Relaxed structures: R-3c AlF3(0001) on R-3 Y6WO12(10-11)

4 cells of AlF3(0001) on 2 of Y6WO12(10-11), with [1-100] along [10-1-2]; the film is strained by +1.5% and +0.7% in the plane and −0.7% along its normal. The learned potential PET-MAD placed the film on the substrate, for up to three pairs of terminations. DFT then relaxed up to 6 Å on each side of the interface, with the rest of the substrate held and the rest of the film rigid, and the same atoms of each slab alone.

The strained slab of R-3c AlF3(0001) alone (36 Al and 108 F atoms), relaxed in r2SCAN+rVV10:
144
Lattice="5.4516 6.3453 0 -7.3853 6.3453 0 0 0 33.6" pbc="T T F"
F 2.873 7.335 7.071
F -0.756 10.513 7.068
F 1.296 2.025 7.287
F -2.217 5.067 7.263
F -0.171 6.717 7.728
F -3.889 9.844 7.702
Al 2.233 2.702 8.46
Al -1.412 5.86 8.454
Al 2.891 7.358 8.676
Al -0.796 10.525 8.673
F 4.274 6.657 9.449
F -2.557 2.546 9.47
F 1.951 4.109 9.538
F -6.253 5.715 9.467
F -1.759 7.274 9.515
F 0.578 9.829 9.459
F -0.371 4.953 9.592
F -2.864 5.095 9.638
F 1.673 6.589 9.606
F -4.086 8.127 9.583
F -2.031 9.758 9.578
F 0.83 1.928 9.668
Al 0.263 0.559 10.575
Al -3.425 3.737 10.57
Al 1.069 5.192 10.616
Al -2.631 8.362 10.596
F -0.723 1.628 11.634
F -4.414 4.806 11.628
F 2.554 5.409 11.631
F 0.194 6.4 11.627
F -1.133 8.58 11.608
F 1.41 8.668 11.573
F -3.499 9.569 11.619
F -2.284 11.828 11.563
F -2.004 3.814 11.652
F 0.559 3.849 11.671
F -5.699 6.985 11.652
F -3.149 7.027 11.659
Al -0.716 3.105 12.678
Al 3.862 4.704 12.652
Al -4.41 6.277 12.677
Al 0.167 7.881 12.65
F -1.983 2.356 13.699
F 0.569 2.382 13.703
F 2.589 3.942 13.699
F -0.744 4.588 13.7
F -5.676 5.528 13.699
F -3.123 5.555 13.703
F 3.828 6.174 13.7
F -1.104 7.114 13.699
F 1.449 7.141 13.703
F -4.436 7.761 13.7
F 0.136 9.347 13.7
F -2.244 10.314 13.703
Al 2.038 2.58 14.733
Al -1.655 5.752 14.733
Al 2.917 7.339 14.733
Al -0.776 10.511 14.733
F -1.067 1.186 15.764
F 1.127 3.743 15.768
F -4.76 4.359 15.764
F -2.208 4.389 15.765
F -0.188 5.945 15.764
F 2.364 5.976 15.765
F -2.566 6.915 15.768
F -5.901 7.562 15.765
F 2.007 8.502 15.768
F -3.88 9.118 15.764
F -1.329 9.148 15.765
F -1.686 11.674 15.768
Al 0.221 0.464 16.798
Al -3.471 3.637 16.798
Al 1.101 5.223 16.798
Al -2.592 8.396 16.798
F 0.194 1.944 17.829
F -2.185 2.911 17.833
F -0.166 4.471 17.828
F 2.387 4.498 17.833
F -3.499 5.117 17.829
F -5.878 6.084 17.833
F 4.406 6.057 17.828
F 1.074 6.703 17.829
F -3.859 7.643 17.828
F -1.306 7.67 17.833
F 0.713 9.229 17.828
F -2.619 9.876 17.829
Al -0.717 3.109 18.863
Al 3.855 4.695 18.863
Al -4.41 6.281 18.863
Al 0.162 7.867 18.863
F -1.271 1.746 19.895
F 0.75 3.301 19.894
F -1.628 4.272 19.898
F -4.963 4.918 19.895
F 2.944 5.858 19.898
F -2.943 6.474 19.894
F -0.391 6.505 19.895
F -5.321 7.444 19.898
F 1.63 8.06 19.894
F -0.748 9.03 19.898
F -4.084 9.677 19.895
F -2.063 11.233 19.894
Al 2.035 2.568 20.945
Al -1.658 5.74 20.945
Al 2.917 7.34 20.918
Al -0.775 10.513 20.918
F 1.655 6.596 21.946
F 4.199 6.619 21.946
F -2.037 9.768 21.946
F 0.506 9.791 21.946
F 0.792 1.79 22.038
F -2.53 2.471 21.973
F 2.012 4.045 21.989
F -2.9 4.963 22.038
F -0.345 5.038 21.974
F -6.223 5.644 21.973
F -1.681 7.217 21.989
F -4.038 8.21 21.974
Al 0.167 0.372 23.024
Al -3.526 3.545 23.024
Al 1.14 5.256 23.004
Al -2.552 8.429 23.004
F 0.527 3.868 24.026
F 2.579 5.488 24.048
F -3.166 7.041 24.026
F 1.358 8.545 23.966
F -1.114 8.66 24.048
F -2.335 11.718 23.966
F -0.707 1.561 24.123
F -4.4 4.733 24.123
F 0.247 6.346 24.069
F -3.445 9.519 24.069
F -2.094 3.796 24.16
F -5.787 6.968 24.16
Al -0.709 3.096 24.929
Al -4.402 6.269 24.929
Al 3.648 4.562 25.167
Al -0.045 7.735 25.167
F 2.381 3.756 25.911
F -1.312 6.929 25.911
F 0.935 8.292 26.378
F -2.757 11.465 26.378
F -0.698 3.053 26.543
F -4.39 6.226 26.543
